Relaxed crystal structures

GdSi2 (Fd-3m), relaxed in r2SCAN:
{"group": "Fd-3m", "origin": 2, "cell": {"a": 7.52}, "sites": [["Gd", "8a", 0.125, 0.125, 0.125], ["Si", "16d", 0.5, 0.5, 0.5]]}

GdB2 (Fd-3m), relaxed in r2SCAN:
{"group": "Fd-3m", "origin": 2, "cell": {"a": 6.6}, "sites": [["Gd", "8a", 0.125, 0.125, 0.125], ["B", "16d", 0.5, 0.5, 0.5]]}

Gd2C (Fd-3m), relaxed in r2SCAN:
{"group": "Fd-3m", "origin": 2, "cell": {"a": 10.373}, "sites": [["Gd", "32e", 0.2406, 0.2406, 0.2406], ["C", "16c", 0, 0, 0]]}

GdAl2C (R-3m), relaxed in r2SCAN:
{"group": "R-3m", "cell": {"a": 4.938, "c": 21.315}, "sites": [["Gd", "6c", 0, 0, 0.4112], ["Al", "3a", 0, 0, 0], ["Al", "9d", 0.5, 0, 0.5], ["C", "6c", 0, 0, 0.0917]]}
